Relaxed crystal structures

SrCu2Ga3 (Cmcm), relaxed in r2SCAN:
{"group": "Cmcm", "cell": {"a": 10.346, "b": 8.117, "c": 5.102}, "sites": [["Sr", "4c", 0, 0.1667, 0.25], ["Cu", "8e", 0.2928, 0, 0], ["Ga", "4c", 0, 0.5727, 0.25], ["Ga", "8g", 0.1923, 0.7751, 0.25]]}

HoCo2Ga3 (Cmcm), relaxed in r2SCAN:
{"group": "Cmcm", "cell": {"a": 9.083, "b": 7.701, "c": 5.29}, "sites": [["Ho", "4c", 0, 0.1441, 0.25], ["Co", "8e", 0.28, 0, 0], ["Ga", "4c", 0, 0.5262, 0.25], ["Ga", "8g", 0.1779, 0.7792, 0.25]]}

NdCo2Ga3 (Cmcm), relaxed in r2SCAN:
{"group": "Cmcm", "cell": {"a": 9.855, "b": 7.996, "c": 5}, "sites": [["Nd", "4c", 0, 0.1634, 0.25], ["Co", "8e", 0.2877, 0, 0], ["Ga", "4c", 0, 0.5581, 0.25], ["Ga", "8g", 0.1892, 0.7759, 0.25]]}

PrNi2Ga3 (Cmcm), relaxed in r2SCAN:
{"group": "Cmcm", "cell": {"a": 9.924, "b": 7.777, "c": 5.105}, "sites": [["Pr", "4c", 0, 0.1604, 0.25], ["Ni", "8e", 0.2961, 0, 0], ["Ga", "4c", 0, 0.5617, 0.25], ["Ga", "8g", 0.1913, 0.781, 0.25]]}

BaCu3Ga2 (Cmcm), relaxed in r2SCAN:
{"group": "Cmcm", "cell": {"a": 10.485, "b": 7.993, "c": 5.266}, "sites": [["Ba", "4c", 0, 0.1679, 0.25], ["Cu", "4c", 0, 0.578, 0.25], ["Cu", "8g", 0.1999, 0.7703, 0.25], ["Ga", "8e", 0.302, 0, 0]]}

Li2BaGa3 (Cmcm), relaxed in r2SCAN:
{"group": "Cmcm", "cell": {"a": 11.057, "b": 8.911, "c": 5.132}, "sites": [["Li", "8e", 0.2062, 0, 0], ["Ba", "4c", 0, 0.3319, 0.25], ["Ga", "4c", 0, 0.9217, 0.25], ["Ga", "8g", 0.1921, 0.7337, 0.25]]}

BaCu2Ga3 (Cmcm), relaxed in r2SCAN:
{"group": "Cmcm", "cell": {"a": 10.749, "b": 8.107, "c": 5.135}, "sites": [["Ba", "4c", 0, 0.1537, 0.25], ["Cu", "8e", 0.2982, 0, 0], ["Ga", "4c", 0, 0.5769, 0.25], ["Ga", "8g", 0.1974, 0.7735, 0.25]]}

NaCo2Ga3 (Cmcm), relaxed in r2SCAN:
{"group": "Cmcm", "cell": {"a": 9.821, "b": 7.676, "c": 5.26}, "sites": [["Na", "4c", 0, 0.1203, 0.25], ["Co", "8e", 0.2982, 0, 0], ["Ga", "4c", 0, 0.5212, 0.25], ["Ga", "8g", 0.2149, 0.7657, 0.25]]}

NaCu2Ga3 (Cmcm), relaxed in r2SCAN:
{"group": "Cmcm", "cell": {"a": 9.97, "b": 8.248, "c": 4.975}, "sites": [["Na", "4c", 0, 0.1462, 0.25], ["Cu", "8e", 0.2833, 0, 0], ["Ga", "4c", 0, 0.5645, 0.25], ["Ga", "8g", 0.1909, 0.7702, 0.25]]}

KCu2Ga3 (Cmcm), relaxed in r2SCAN:
{"group": "Cmcm", "cell": {"a": 10.694, "b": 8.046, "c": 5.078}, "sites": [["K", "4c", 0, 0.1428, 0.25], ["Cu", "8e", 0.2992, 0, 0], ["Ga", "4c", 0, 0.5771, 0.25], ["Ga", "8g", 0.1991, 0.7717, 0.25]]}

NaCuZnGa3 (C2/m), relaxed in r2SCAN:
{"group": "C2/m", "cell": {"a": 8.436, "b": 10.212, "c": 4.952, "beta": 90.16}, "sites": [["Na", "4i", 0.1625, 0, 0.2535], ["Cu", "4g", 0, 0.285, 0], ["Zn", "4h", 0, 0.273, 0.5], ["Ga", "4i", 0.5688, 0, 0.2482], ["Ga", "8j", 0.7687, 0.1874, 0.237]]}
